Relaxed point defects in Ta2C3W (Pnma)

Each is one defect in a periodic cell, named by the atoms that it adds and removes. Nearby atoms may have rearranged, and its site needn't be the most stable one. Unless it was free, the lattice is the bulk crystal's, which may come from another functional.

Cu in place of one Ta atom (C48CuTa31W16), relaxed in r2SCAN:
96
Lattice="0 6.1091 -5.3013 0 0 -10.6026 -16.1383 0 -21.2051" pbc="T T T"
C -14.822 5.325 -34.013
W -13.525 5.353 -32.248
C -14.828 3.826 -31.383
Ta -16.127 5.373 -30.535
Ta -13.509 3.842 -29.608
C -14.822 2.314 -28.712
C -14.843 5.349 -28.697
C -12.066 5.349 -28.717
Cu -16.083 0.767 -27.874
W -13.525 2.286 -26.947
W -13.523 5.349 -26.936
Ta -10.69 5.345 -26.949
C -14.81 0.765 -26.085
C -12.127 0.765 -26.064
C -14.828 3.814 -26.082
C -12.121 3.815 -26.071
C -9.356 3.818 -26.048
Ta -16.127 2.266 -25.234
Ta -8.066 5.347 -25.181
Ta -13.503 0.765 -24.283
W -10.672 0.765 -24.285
Ta -13.508 3.798 -24.307
W -10.676 3.817 -24.289
C -14.843 2.291 -23.396
C -12.066 2.29 -23.416
C -9.369 2.292 -23.426
C -12.075 5.343 -23.418
C -9.37 5.346 -23.428
Ta -8.07 3.819 -22.523
C -6.778 5.347 -21.659
Ta -10.688 5.351 -21.653
W -13.523 2.291 -21.635
Ta -10.69 2.294 -21.647
C -14.834 0.765 -20.769
C -12.124 0.765 -20.756
C -12.121 3.824 -20.77
Ta -5.45 3.817 -20.755
C -9.357 0.765 -20.744
C -9.356 3.821 -20.746
Ta -8.066 2.292 -19.879
Ta -8.061 5.348 -19.883
Ta -13.53 0.765 -18.99
W -10.685 0.765 -18.985
C -6.766 0.765 -18.978
W -10.676 3.822 -18.987
C -6.764 3.817 -18.977
C -4.062 3.811 -18.987
C -12.074 2.297 -18.117
C -9.37 2.293 -18.127
W -5.451 2.289 -18.115
C -9.369 5.347 -18.125
W -5.454 5.345 -18.121
Ta -2.617 5.343 -18.111
Ta -8.072 0.765 -17.222
Ta -8.07 3.821 -17.222
Ta -10.688 2.288 -16.352
C -6.778 2.292 -16.358
C -6.78 5.347 -16.359
C -4.006 2.297 -16.336
C -4.018 5.348 -16.345
C -1.307 5.342 -16.332
Ta -5.442 0.765 -15.456
Ta -5.45 3.822 -15.454
W -2.627 3.836 -15.458
C -9.354 0.765 -15.442
Ta -8.061 2.291 -14.581
Ta -0.003 5.371 -14.52
C -6.763 0.765 -13.678
C -4.061 0.765 -13.691
C -6.764 3.822 -13.675
C -4.062 3.828 -13.686
C -1.29 3.824 -13.705
W -5.454 2.294 -12.82
Ta -2.617 2.296 -12.809
W -5.451 5.351 -12.814
Ta -2.606 5.358 -12.801
Ta -8.072 0.765 -11.921
Ta -0.007 3.872 -11.928
C -6.78 2.292 -11.058
C -4.018 2.291 -11.044
C -1.307 2.298 -11.031
C -4.006 5.343 -11.035
C -1.318 5.341 -11.023
Ta -5.453 0.765 -10.155
W -2.63 0.765 -10.196
W -2.627 3.804 -10.156
Ta -0.003 2.268 -9.219
C -4.063 0.765 -8.39
C -1.308 0.765 -8.437
C -1.291 3.816 -8.404
Ta -2.606 2.282 -7.5
Ta -0.007 3.768 -6.627
C -1.318 2.298 -5.721
W -2.603 0.765 -4.864
C -1.288 0.765 -3.113
Ta -0.004 0.765 -1.326

Cu in place of one W atom (C48CuTa32W15), relaxed in r2SCAN:
96
Lattice="0 6.1091 -5.3013 0 0 -10.6026 -16.1383 0 -21.2051" pbc="T T T"
Ta -16.115 5.348 -35.779
C -14.831 5.355 -34.005
W -13.523 5.33 -32.244
C -14.842 3.822 -31.383
Ta -16.115 2.292 -30.477
Ta -16.132 5.346 -30.476
Ta -13.515 3.83 -29.6
C -14.831 2.285 -28.703
C -14.855 5.347 -28.7
C -12.095 5.362 -28.726
Ta -16.125 0.765 -27.836
Ta -10.7 5.364 -26.962
W -13.523 2.31 -26.943
W -13.53 5.361 -26.947
C -14.84 0.765 -26.086
C -12.12 0.765 -26.079
C -14.842 3.818 -26.081
C -12.114 3.833 -26.056
C -9.373 3.825 -26.043
Ta -16.132 2.293 -25.175
Ta -8.105 5.357 -25.171
Ta -13.524 0.765 -24.317
W -10.689 0.765 -24.284
Ta -13.514 3.81 -24.298
W -10.684 3.799 -24.258
C -14.855 2.293 -23.399
C -12.095 2.277 -23.425
C -9.364 2.287 -23.426
C -12.145 5.237 -23.355
C -9.353 5.306 -23.409
Ta -16.131 0.765 -22.533
Ta -8.026 3.796 -22.51
Ta -10.7 2.275 -21.661
Ta -10.695 5.323 -21.662
C -6.773 5.347 -21.663
W -13.53 2.279 -21.645
C -12.188 0.765 -20.886
C -14.818 0.765 -20.766
C -9.332 0.765 -20.792
C -12.114 3.807 -20.754
Ta -5.449 3.813 -20.75
C -9.373 3.814 -20.742
Ta -8.105 2.282 -19.87
Ta -8.068 5.343 -19.892
Ta -13.403 0.765 -18.999
Cu -10.652 0.765 -18.966
C -6.771 0.765 -18.983
W -10.684 3.84 -18.957
C -6.765 3.818 -18.978
C -4.053 3.818 -18.988
C -9.353 2.333 -18.108
W -5.456 2.288 -18.12
C -12.146 2.403 -18.054
W -5.452 5.346 -18.124
Ta -2.62 5.347 -18.105
C -9.364 5.352 -18.125
Ta -8.093 0.764 -17.247
Ta -8.026 3.843 -17.209
Ta -10.695 2.316 -16.361
C -6.773 2.292 -16.362
C -4.01 2.295 -16.341
C -4.007 5.345 -16.34
C -1.296 5.346 -16.327
C -6.759 5.364 -16.349
C -9.37 0.765 -15.464
Ta -5.451 0.765 -15.464
W -2.611 3.822 -15.472
Ta -5.449 3.826 -15.449
Ta -8.068 2.295 -14.591
C -6.755 0.765 -13.705
C -4.052 0.765 -13.691
C -6.765 3.821 -13.677
C -4.053 3.822 -13.686
C -1.286 3.824 -13.712
W -5.452 2.293 -12.822
Ta -2.62 2.293 -12.803
Ta -2.618 5.348 -12.803
W -5.456 5.351 -12.819
Ta -8.021 0.765 -11.946
Ta -0.005 3.818 -11.933
C -6.759 2.275 -11.047
C -4.007 2.294 -11.039
C -1.296 2.294 -11.026
C -4.01 5.344 -11.04
C -1.297 5.348 -11.029
W -2.609 0.765 -10.17
W -2.611 3.818 -10.17
Ta -5.447 0.765 -10.141
C -4.051 0.765 -8.382
C -1.278 0.765 -8.411
C -1.286 3.816 -8.41
Ta -2.618 2.291 -7.502
Ta -0.005 3.822 -6.631
C -1.297 2.292 -5.727
W -2.611 0.765 -4.872
C -1.288 0.765 -3.105

Cu in place of one C atom (C47CuTa32W16), relaxed in r2SCAN:
96
Lattice="0 6.1091 -5.3013 0 0 -10.6026 -16.1383 0 -21.2051" pbc="T T T"
Ta -16.129 5.37 -35.798
C -14.876 5.343 -33.98
W -13.517 5.356 -32.221
C -14.86 3.85 -31.377
Ta -16.129 2.269 -30.497
Ta -13.511 3.801 -29.624
C -14.876 2.296 -28.679
C -14.865 5.329 -28.739
C -12.075 5.314 -28.735
W -13.624 5.226 -27.014
Ta -10.615 5.26 -27.001
W -13.517 2.283 -26.92
C -14.847 0.765 -26.07
C -14.86 3.789 -26.076
C -12.13 3.801 -26.087
C -12.121 0.765 -26.05
C -9.331 3.801 -26.047
Ta -8.083 5.369 -25.195
Ta -13.518 0.765 -24.304
W -10.686 0.765 -24.284
Ta -13.511 3.838 -24.323
W -10.678 3.833 -24.296
C -9.352 2.308 -23.452
C -14.865 2.31 -23.438
C -12.075 2.326 -23.434
C -9.341 5.336 -23.402
C -12.071 5.36 -23.393
Ta -16.092 0.765 -22.51
Ta -8.038 3.832 -22.532
W -13.624 2.413 -21.713
Ta -10.615 2.38 -21.701
C -6.759 5.35 -21.659
Ta -10.68 5.357 -21.634
C -14.756 0.765 -20.769
Cu -12.156 0.766 -20.773
C -9.402 0.765 -20.76
C -12.129 3.838 -20.786
Ta -5.441 3.819 -20.754
C -9.331 3.839 -20.746
Ta -8.084 2.271 -19.894
Ta -8.041 5.339 -19.876
C -6.758 0.765 -18.981
W -10.678 3.807 -18.995
C -6.755 3.806 -18.985
C -4.053 3.825 -18.991
Ta -13.598 0.765 -18.871
W -10.59 0.765 -18.895
C -12.071 2.279 -18.091
C -9.341 2.304 -18.1
W -5.451 2.292 -18.121
C -9.352 5.332 -18.15
W -5.446 5.347 -18.119
Ta -2.621 5.347 -18.106
Ta -8.04 0.765 -17.219
Ta -8.037 3.808 -17.231
C -6.759 2.29 -16.358
C -6.77 5.352 -16.357
Ta -10.68 2.282 -16.333
C -4.011 2.292 -16.34
C -4.009 5.345 -16.343
C -1.305 5.354 -16.331
Ta -5.441 3.82 -15.453
W -2.618 3.82 -15.473
C -9.339 0.765 -15.427
Ta -5.441 0.765 -15.445
Ta -8.041 2.3 -14.575
C -6.756 0.765 -13.666
C -4.052 0.765 -13.688
C -6.755 3.834 -13.684
C -4.053 3.815 -13.69
C -1.296 3.835 -13.717
W -5.446 2.293 -12.818
Ta -2.621 2.292 -12.805
W -5.451 5.348 -12.82
Ta -2.627 5.349 -12.808
Ta -8.07 0.765 -11.909
Ta -0.023 3.828 -11.936
C -6.77 2.287 -11.056
C -4.009 2.294 -11.041
C -1.305 2.285 -11.03
C -4.011 5.347 -11.038
C -1.32 5.347 -11.025
Ta -5.44 0.765 -10.153
W -2.613 0.765 -10.171
W -2.618 3.819 -10.171
Ta -0.014 5.341 -9.26
C -4.055 0.765 -8.388
C -1.297 0.765 -8.413
C -1.296 3.804 -8.416
Ta -2.627 2.29 -7.506
Ta -0.04 0.765 -6.618
Ta -0.024 3.811 -6.635
C -1.32 2.292 -5.723
W -2.624 0.765 -4.867
Ta -0.014 2.298 -3.959
C -1.287 0.765 -3.093
